Relaxed structures: Si0.5625Ge0.4375/Si0.90625Sn0.09375 on Si0.90625Sn0.09375(110)

Each layer is strained to the substrate's lattice, and an alloy is one quasirandom cell.

Bulk Si0.5625Ge0.4375, strained in its (110) plane (14 Ge and 18 Si atoms), relaxed in r2SCAN+rVV10:
32
Lattice="7.8277 0 0 0 11.07 0 0 0 7.7965" pbc="T T T"
Si 0.02 0.023 0.968
Si 1.92 4.148 0.959
Si 5.908 4.121 0.977
Ge 3.921 5.48 0.967
Si 7.821 5.508 0.996
Si 1.92 9.705 0.957
Ge 5.909 9.675 0.977
Ge 3.892 11.067 0.995
Si 3.931 1.414 2.914
Si 7.811 1.363 2.916
Si 5.886 2.738 2.894
Ge 1.942 2.765 2.924
Ge 3.933 6.93 2.916
Si 7.811 6.877 2.917
Ge 1.913 8.301 2.894
Si 5.914 8.274 2.923
Ge 3.923 0.026 4.851
Si 7.82 0.049 4.878
Si 1.919 4.149 4.889
Ge 5.908 4.121 4.869
Si 0.02 5.534 4.853
Ge 3.891 5.509 4.882
Ge 1.92 9.707 4.892
Ge 5.91 9.676 4.87
Si 0.002 1.391 6.829
Ge 3.911 1.447 6.83
Si 1.911 2.794 6.823
Si 5.914 2.766 6.85
Ge 0.003 6.904 6.83
Ge 3.91 6.961 6.832
Si 5.887 8.301 6.823
Si 1.94 8.329 6.85

A superlattice of the two layers (28 Ge, 94 Si and 6 Sn atoms), relaxed in r2SCAN:
128
Lattice="7.8277 0 0 0 11.07 0 0 0 31.243" pbc="T T T"
Ge 3.926 0.057 0.949
Si 0.008 0.105 0.997
Si 5.922 4.035 0.989
Si 1.908 4.1 0.985
Si 7.81 5.467 0.98
Ge 5.94 9.697 1.019
Ge 3.93 5.347 1.101
Si 1.916 9.838 1.085
Si 3.948 1.42 2.92
Si 5.899 2.731 2.947
Ge 3.938 6.932 2.942
Si 7.81 6.873 2.899
Ge 1.912 8.311 2.922
Si 7.797 1.362 2.982
Ge 1.931 2.739 2.956
Si 5.921 8.281 2.952
Ge 3.924 0.015 4.856
Si 7.822 0.025 4.919
Ge 5.906 4.144 4.894
Si 1.921 4.152 4.906
Si 0.027 5.545 4.858
Ge 3.885 5.527 4.923
Ge 1.924 9.687 4.939
Ge 5.91 9.661 4.911
Ge 3.912 1.445 6.84
Si 1.911 2.795 6.842
Si 0.002 1.389 6.854
Si 5.916 2.77 6.868
Ge 0.006 6.901 6.852
Ge 3.907 6.958 6.884
Si 1.941 8.326 6.9
Si 5.886 8.293 6.862
Si 0.02 0.028 8.795
Ge 3.892 0.002 8.819
Si 1.919 4.14 8.781
Si 5.91 4.114 8.801
Ge 3.92 5.47 8.804
Si 7.822 5.501 8.815
Si 1.918 9.708 8.792
Ge 5.911 9.675 8.806
Si 3.931 1.42 10.744
Si 7.81 1.364 10.743
Si 5.888 2.738 10.72
Si 7.811 6.865 10.743
Ge 1.909 8.3 10.724
Si 5.916 8.266 10.746
Ge 1.938 2.768 10.752
Ge 3.931 6.924 10.752
Ge 3.926 0.029 12.683
Si 7.814 0.056 12.705
Si 1.918 4.139 12.729
Ge 5.908 4.109 12.703
Si 0.017 5.532 12.692
Ge 3.892 5.501 12.719
Ge 1.918 9.715 12.715
Ge 5.91 9.674 12.683
Ge 3.916 1.412 14.701
Si 7.821 1.381 14.668
Si 1.917 2.771 14.659
Si 5.905 2.771 14.699
Ge 7.826 6.926 14.66
Ge 3.912 6.955 14.67
Si 1.948 8.332 14.663
Si 5.876 8.331 14.653
Si 1.951 4.163 16.563
Si 5.873 4.184 16.593
Si 0.014 5.514 16.611
Si 3.896 5.513 16.573
Si 1.952 9.685 16.58
Si 5.87 9.688 16.569
Si 0.002 11.047 16.584
Si 3.906 11.042 16.636
Si 0.008 1.442 18.442
Si 5.867 8.187 18.389
Si 3.901 1.436 18.502
Si 1.945 2.789 18.474
Si 5.877 2.755 18.472
Si 0.015 6.894 18.525
Si 3.889 6.884 18.474
Si 1.951 8.302 18.492
Si 3.926 5.392 20.301
Si 1.938 9.845 20.289
Si 0.089 0.181 20.406
Si 1.931 4.118 20.443
Si 5.884 4.078 20.418
Sn 5.892 9.717 20.428
Si 3.825 0.14 20.455
Si 7.798 5.496 20.457
Si 0.018 1.418 22.433
Si 3.892 1.415 22.445
Si 1.956 2.794 22.438
Si 5.867 2.764 22.419
Sn 3.998 6.798 22.401
Si 7.746 6.791 22.442
Sn 1.846 8.419 22.378
Si 5.996 8.302 22.53
Si 3.934 0.024 24.39
Si 7.819 0.048 24.406
Si 1.936 4.124 24.39
Si 5.883 4.103 24.404
Si 0 5.483 24.399
Si 5.896 9.705 24.398
Si 3.904 5.392 24.487
Si 1.948 9.807 24.489
Si 5.869 8.205 26.218
Si 3.917 1.435 26.299
Si 7.825 1.438 26.303
Si 5.887 2.745 26.319
Si 1.938 2.763 26.301
Si 0.013 6.902 26.305
Si 3.896 6.89 26.29
Si 1.955 8.311 26.312
Si 3.921 5.418 28.131
Si 1.944 9.814 28.141
Si 0.097 0.149 28.243
Si 1.935 4.131 28.244
Si 5.885 4.11 28.231
Si 7.809 5.508 28.246
Si 3.824 0.126 28.25
Sn 5.891 9.701 28.284
Si 0.028 1.429 30.241
Si 3.89 1.448 30.208
Si 1.951 2.817 30.243
Si 5.879 2.764 30.212
Sn 3.993 6.797 30.245
Sn 1.839 8.414 30.248
Si 7.757 6.764 30.256
Si 6.009 8.261 30.367
